Relaxed structures: Immm CsS(101) on Fm-3m LiBr(100)

3 cells of CsS(101) on 8 of LiBr(100), with [010] along [011]; the film is strained by +5.0% and +0.0% in the plane and −2.2% along its normal. The learned potential PET-MAD placed the film on the substrate, for up to three pairs of terminations. DFT then relaxed up to 6 Å on each side of the interface, with the rest of the substrate held and the rest of the film rigid, and the same atoms of each slab alone.

The interface (56 Br, 30 Cs, 56 Li and 30 S atoms), relaxed in r2SCAN+rVV10:
172
Lattice="-7.6956 0 0 -3.8478 -15.3912 0 0 0 53.76" pbc="T T F"
Br -9.618 -13.471 7.376
Br -5.77 -13.471 7.376
Br -9.618 -9.624 7.376
Br -5.77 -9.624 7.376
Br -5.77 -5.776 7.376
Br -1.922 -5.776 7.376
Br -5.77 -1.928 7.376
Br -1.922 -1.928 7.376
Li -7.694 -11.542 7.611
Li -3.846 -11.542 7.611
Li -7.694 -7.694 7.611
Li -3.846 -7.694 7.611
Li -7.694 -3.846 7.611
Li -3.846 -3.846 7.611
Li -7.694 0.001 7.611
Li -3.846 0.001 7.611
Li -9.608 -13.46 10.09
Li -5.76 -13.46 10.09
Li -9.608 -9.612 10.09
Li -5.76 -9.612 10.09
Li -5.76 -5.765 10.09
Li -1.912 -5.765 10.09
Li -5.76 -1.917 10.09
Li -1.912 -1.917 10.09
Br -7.694 -11.547 10.174
Br -3.846 -11.547 10.174
Br -7.694 -7.699 10.174
Br -3.846 -7.699 10.174
Br -7.694 -3.851 10.174
Br -3.846 -3.851 10.174
Br -7.694 -0.003 10.174
Br -3.846 -0.003 10.174
Br -9.62 -13.467 12.856
Br -5.772 -13.467 12.856
Li -7.696 -11.543 12.856
Li -3.848 -11.543 12.856
Br -9.619 -9.62 12.856
Br -5.772 -9.62 12.856
Li -7.696 -7.696 12.856
Li -3.848 -7.696 12.856
Br -5.772 -5.772 12.856
Br -1.924 -5.772 12.856
Li -7.696 -3.848 12.856
Li -3.848 -3.848 12.856
Br -5.772 -1.924 12.856
Br -1.924 -1.924 12.856
Li -3.848 0 12.856
Li 0 0 12.856
Li -9.62 -13.467 15.577
Li -5.772 -13.467 15.577
Br -7.696 -11.543 15.577
Br -3.848 -11.543 15.577
Li -9.619 -9.62 15.577
Li -5.772 -9.62 15.577
Br -7.696 -7.696 15.577
Br -3.848 -7.696 15.577
Li -5.772 -5.772 15.577
Li -1.924 -5.772 15.577
Br -7.696 -3.848 15.577
Br -3.848 -3.848 15.577
Li -5.772 -1.924 15.577
Li -1.924 -1.924 15.577
Br -3.848 0 15.577
Br 0 0 15.577
Br -9.62 -13.467 18.298
Br -5.772 -13.467 18.298
Li -7.696 -11.543 18.298
Li -3.848 -11.543 18.298
Br -9.619 -9.62 18.298
Br -5.772 -9.62 18.298
Li -7.696 -7.696 18.298
Li -3.848 -7.696 18.298
Br -5.772 -5.772 18.298
Br -1.924 -5.772 18.298
Li -7.696 -3.848 18.298
Li -3.848 -3.848 18.298
Br -5.772 -1.924 18.298
Br -1.924 -1.924 18.298
Li -3.848 0 18.298
Li 0 0 18.298
Br -3.794 -7.683 20.938
Br -7.665 -11.55 20.976
Br -3.833 -11.545 20.991
Li -9.557 -9.629 21.048
Li -5.753 -9.604 21.037
Br -7.657 -7.68 21.028
Br -3.809 -3.822 21.042
Li -5.718 -1.926 21.009
Br -7.661 -0.023 21.023
Li -9.655 -13.545 21.076
Li -5.689 -13.541 21.117
Li -5.663 -5.703 21.086
Li -1.919 -5.68 21.122
Br -7.636 -3.839 21.053
Br -3.827 -0.015 21.079
Li -1.884 -1.914 21.193
Li -3.646 -7.623 23.381
Li -3.816 -11.552 23.534
Li -7.615 -11.424 23.477
Li -7.662 -7.717 23.637
Li -7.648 -3.816 23.559
Li -3.763 -0.163 23.643
Br -9.604 -13.443 23.772
Br -9.586 -9.637 23.788
Br -5.666 -9.593 23.779
Br -5.677 -5.879 23.843
Br -5.82 -13.341 23.919
Br -1.739 -1.802 23.926
Br -1.767 -5.845 23.964
Br -5.67 -1.968 24.303
Li -3.89 -15.074 24.721
Li -4.461 -4.058 25.256
Cs -4.398 -7.772 26.796
Cs -8.247 -12.744 26.941
Cs -8.277 -2.615 27.108
S -11.218 -14.765 27.154
S -3.4 -4.479 27.381
S -7.236 -9.619 27.596
S -5.498 -4.565 27.584
S -5.567 -14.878 27.676
S -9.333 -9.683 27.828
Cs -4.474 -1.328 28.328
Cs -4.417 -11.631 28.363
Cs -8.26 -6.52 28.356
Cs -4.246 -15.123 30.744
Cs -4.258 -4.89 30.744
Cs -8.099 -10.03 30.895
S -3.22 -11.913 31.646
S -7.068 -6.783 31.646
S -3.22 -1.652 31.646
S -5.35 -12.022 31.652
S -9.198 -6.892 31.652
S -5.35 -1.762 31.652
Cs -8.154 -13.975 32.749
Cs -4.306 -8.845 32.749
Cs -8.154 -3.714 32.749
Cs -4.266 -12.529 34.893
Cs -8.114 -7.399 34.893
Cs -4.266 -2.269 34.893
S -9.198 -14.586 35.999
S -7.068 -14.477 35.993
S -5.35 -9.456 35.999
S -3.22 -9.347 35.993
S -1.502 -4.325 35.999
S -7.068 -4.216 35.993
Cs -8.154 -11.409 37.095
Cs -4.306 -6.278 37.095
Cs -0.458 -1.148 37.095
Cs -8.114 -15.093 39.239
Cs -4.266 -9.963 39.239
Cs -8.114 -4.832 39.239
S -9.198 -12.02 40.346
S -7.068 -11.911 40.34
S -5.35 -6.889 40.346
S -3.22 -6.78 40.34
S -1.502 -1.759 40.346
S -7.068 -1.65 40.34
Cs -4.296 -13.941 41.408
Cs -8.144 -8.81 41.408
Cs -4.296 -3.68 41.408
Cs -8.128 -12.384 43.622
Cs -4.28 -7.254 43.622
Cs -8.128 -2.123 43.622
S -10.924 -14.375 44.662
S -5.352 -14.383 44.655
S -9.2 -9.252 44.655
S -7.077 -9.245 44.662
S -5.352 -4.122 44.655
S -3.229 -4.114 44.662
Cs -4.282 -11.335 45.685
Cs -8.13 -6.204 45.685
Cs -4.282 -1.074 45.685

The strained slab of Immm CsS(101) alone (30 Cs and 30 S atoms), relaxed in r2SCAN+rVV10:
60
Lattice="-7.6956 0 0 -3.8478 -15.3912 0 0 0 33.6" pbc="T T F"
Cs -7.963 -12.737 7.225
Cs -4.116 -7.61 7.219
Cs -7.962 -2.483 7.242
S -10.752 -14.777 8.136
S -9.025 -9.657 8.148
S -6.904 -9.646 8.131
S -3.056 -4.519 8.134
S -5.177 -14.787 8.151
S -5.177 -4.53 8.152
Cs -4.12 -11.633 9.193
Cs -7.968 -6.505 9.193
Cs -4.12 -1.374 9.192
Cs -4.095 -15.206 11.414
Cs -7.942 -10.077 11.411
Cs -4.094 -4.947 11.413
S -5.18 -12.104 12.459
S -3.05 -11.995 12.453
S -9.028 -6.973 12.459
S -6.898 -6.864 12.453
S -5.18 -1.843 12.459
S -3.05 -1.734 12.453
Cs -7.984 -14.056 13.556
Cs -4.136 -8.926 13.556
Cs -7.984 -3.796 13.556
Cs -4.096 -12.611 15.7
Cs -7.944 -7.48 15.7
Cs -4.096 -2.35 15.7
S -9.028 -14.668 16.806
S -6.898 -14.558 16.8
S -5.18 -9.537 16.806
S -3.05 -9.428 16.8
S -1.332 -4.407 16.806
S -6.898 -4.298 16.8
Cs -7.984 -11.49 17.903
Cs -4.136 -6.359 17.903
Cs -7.984 -1.229 17.903
Cs -7.944 -15.175 20.047
Cs -4.096 -10.044 20.047
Cs -7.944 -4.914 20.047
S -6.898 -11.992 21.147
S -3.05 -6.862 21.147
S -6.898 -1.731 21.147
S -9.028 -12.101 21.153
S -5.18 -6.971 21.153
S -1.332 -1.84 21.153
Cs -4.126 -14.022 22.215
Cs -7.974 -8.892 22.215
Cs -4.126 -3.761 22.215
Cs -7.958 -12.466 24.429
Cs -4.11 -7.335 24.429
Cs -7.958 -2.205 24.429
S -10.754 -14.457 25.469
S -5.182 -14.464 25.462
S -9.029 -9.334 25.462
S -6.906 -9.326 25.469
S -5.182 -4.203 25.462
S -3.059 -4.196 25.469
Cs -4.112 -11.416 26.492
Cs -7.96 -6.286 26.492
Cs -4.112 -1.155 26.492
